Relaxed surfaces of AgGaTe2 (I-42d)

Miller indices refer to the conventional cell with roughly a = 6.4 Å, c = 12.2 Å. A slab's termination, or an adsorbate's site, needn't be the most stable one. Unless it was free, the lattice is the bulk crystal's, which may come from another functional.

A (110) slab (4 Ag, 4 Ga and 8 Te atoms), relaxed in r2SCAN with the first 8 atoms held:
16
Lattice="7.5509 0 0 -2.1867 7.2273 0 0 0 21.3247" pbc="T T F"
Ag 3.775 0 9.537
Ga -1.093 3.614 9.537
Te -1.021 6.254 9.45
Te 3.951 2.78 9.624
Te 0.176 2.78 11.7
Ag 0 0 11.787
Ga 2.682 3.614 11.787
Te 2.754 6.254 11.875
Te 2.635 6.574 6.948
Te -0.079 2.676 7.314
Ga 6.974 0.173 7.907
Ag 2.273 4.075 7.891
Ga 3.198 0.173 13.417
Ag 6.049 4.075 13.434
Te 3.697 2.676 14.011
Te -1.14 6.574 14.377

A (110) slab with CO added as an adsorbate (4 Ag, 1 C, 4 Ga, 1 O and 8 Te atoms), relaxed in r2SCAN with the first 8 atoms held:
18
Lattice="7.5509 0 0 -2.1867 7.2273 0 0 0 21.3247" pbc="T T F"
Te 2.635 6.574 5.698
Te -0.079 2.676 6.064
Ag 2.273 4.075 6.641
Ga 6.974 0.173 6.657
Te -1.021 6.254 8.2
Ag 3.775 0 8.287
Ga -1.093 3.614 8.287
Te 3.951 2.78 8.374
Te 0.189 2.776 10.422
Ga 2.692 3.647 10.532
Te 2.866 6.3 10.619
Ag -1.887 7.184 10.738
Ga 3.221 0.116 12.138
Te 3.66 2.628 12.748
Ag 6.359 3.613 12.705
Te -1 6.352 13.213
C -0.275 2.715 14.493
O 0.046 2.66 15.575
